Relaxed surfaces of Ti3PbN2 (P63/mmc)

Miller indices refer to the conventional cell with roughly a = 3.1 Å, c = 18.9 Å. A slab's termination, or an adsorbate's site, needn't be the most stable one. Unless it was free, the lattice is the bulk crystal's, which may come from another functional.

A (0001) slab (8 N, 4 Pb and 12 Ti atoms), relaxed in r2SCAN:
24
Lattice="3.1397 0 0 0 5.4382 0 0 0 33.1925" pbc="T T F"
Pb 0 4.613 7.274
Ti 0 1.912 9.73
Ti 1.57 4.608 9.815
N 1.57 1.007 10.709
N 0 3.675 10.789
Ti 0 0.082 11.991
Ti 1.57 2.783 11.993
N 0 1.888 13.208
N 1.57 4.604 13.205
Ti 1.57 0.977 14.188
Ti 0 3.695 14.198
Pb 0 0.072 16.598
Pb 1.57 2.791 16.595
Ti 1.57 0.976 18.994
Ti 0 3.696 19.004
N 0 1.885 19.988
N 1.57 4.607 19.984
Ti 0 0.064 21.199
Ti 1.57 2.802 21.201
N 1.57 0.956 22.403
N 0 3.726 22.483
Ti 0 1.889 23.377
Ti 1.57 4.631 23.463
Pb 1.57 1.894 25.918

A (0001) slab (4 N, 2 Pb and 6 Ti atoms), relaxed in r2SCAN with the first 5 atoms held:
12
Lattice="3.1397 0 0 -1.5699 2.7191 0 0 0 30.782" pbc="T T F"
Ti 0 1.813 11.775
Pb 0 0 14.186
Ti 0 1.813 16.596
N 1.57 0.906 17.582
Ti 0 0 18.809
Ti 1.57 0.906 7.385
N 0 1.813 8.312
Ti 0 0 9.6
N 1.57 0.906 10.793
N 0 1.813 20.044
Ti 1.57 0.906 21.034
Pb 0 0 23.622

A (10-12) slab (16 N, 8 Pb and 24 Ti atoms), relaxed in r2SCAN with the first 18 atoms held:
48
Lattice="3.1397 0 0 0 19.2755 0 0 0 27.2525" pbc="T T F"
N 0 18.407 11.799
Ti 1.57 9.715 12.077
Ti 0 7.336 12.322
Ti 1.57 16.974 12.322
Ti 1.57 4.958 12.567
N 0 15.541 12.845
Ti 1.57 14.34 13.437
N 1.57 8.258 13.538
Pb 1.57 2.134 13.626
Pb 0 11.772 13.626
N 0 5.648 13.715
Ti 0 18.841 13.816
N 1.57 17.64 14.407
Ti 0 8.948 14.685
Ti 1.57 6.569 14.931
Ti 0 16.207 14.931
Ti 0 4.191 15.176
N 1.57 14.774 15.454
Pb 1.57 3.535 7.648
Ti 1.57 6.366 7.792
N 0 7.287 8.602
Ti 0 0.982 8.852
N 1.57 19.029 9.19
Ti 1.57 8.009 9.931
Ti 0 17.73 9.906
Ti 0 5.615 9.974
N 1.57 16.261 10.283
Pb 1.57 12.525 10.68
Pb 0 2.97 10.799
Ti 0 15.104 10.857
N 0 9.007 11.015
N 1.57 6.408 11.175
Ti 1.57 0.401 11.256
Ti 0 13.505 15.997
N 0 7.498 16.078
N 1.57 4.899 16.237
Ti 1.57 18.077 16.396
Pb 1.57 10.935 16.453
Pb 0 1.381 16.573
N 0 16.92 16.97
Ti 0 5.897 17.322
Ti 1.57 8.29 17.278
Ti 1.57 15.452 17.347
N 0 14.152 18.063
Ti 1.57 12.924 18.4
N 1.57 6.618 18.651
Ti 0 7.54 19.46
Pb 0 10.371 19.605

A (0001) slab (16 N, 8 Pb and 24 Ti atoms), relaxed in r2SCAN:
48
Lattice="6.2795 0 0 3.1397 5.4382 0 0 0 33.1925" pbc="T T F"
Pb 4.78 2.768 7.313
Pb 7.923 4.583 7.282
Ti 1.64 0.954 9.716
Ti 4.78 0.946 9.788
Ti 3.203 3.678 9.787
Ti 6.358 3.678 9.788
N 3.191 1.85 10.719
N 6.369 1.85 10.719
N 4.78 4.602 10.719
N 7.92 4.58 10.814
Ti 0.075 0.051 11.991
Ti 3.205 0.051 11.992
Ti 1.64 2.761 11.992
Ti 4.78 2.767 11.995
N 1.64 0.954 13.206
N 4.78 0.954 13.201
N 3.209 3.674 13.201
N 6.35 3.674 13.201
Ti 3.208 1.86 14.185
Ti 6.351 1.86 14.185
Ti 4.78 4.582 14.184
Ti 7.92 4.58 14.198
Pb 0.071 0.048 16.591
Pb 3.21 0.048 16.589
Pb 1.64 2.767 16.591
Pb 4.78 2.767 16.592
Ti 3.21 1.863 18.997
Ti 6.35 1.861 18.983
Ti 4.778 4.579 18.996
Ti 7.921 4.579 18.996
N 1.639 0.955 19.98
N 4.781 0.955 19.98
N 3.21 3.674 19.975
N 6.35 3.673 19.98
Ti 0.07 0.042 21.189
Ti 3.21 0.048 21.186
Ti 1.645 2.77 21.19
Ti 4.775 2.77 21.189
N 6.35 1.86 22.367
N 3.21 1.883 22.462
N 4.761 4.569 22.462
N 7.939 4.569 22.462
Ti 1.633 0.959 23.394
Ti 4.788 0.959 23.393
Ti 6.35 3.665 23.393
Ti 3.21 3.673 23.465
Pb 3.21 0.049 25.868
Pb 6.353 1.864 25.899
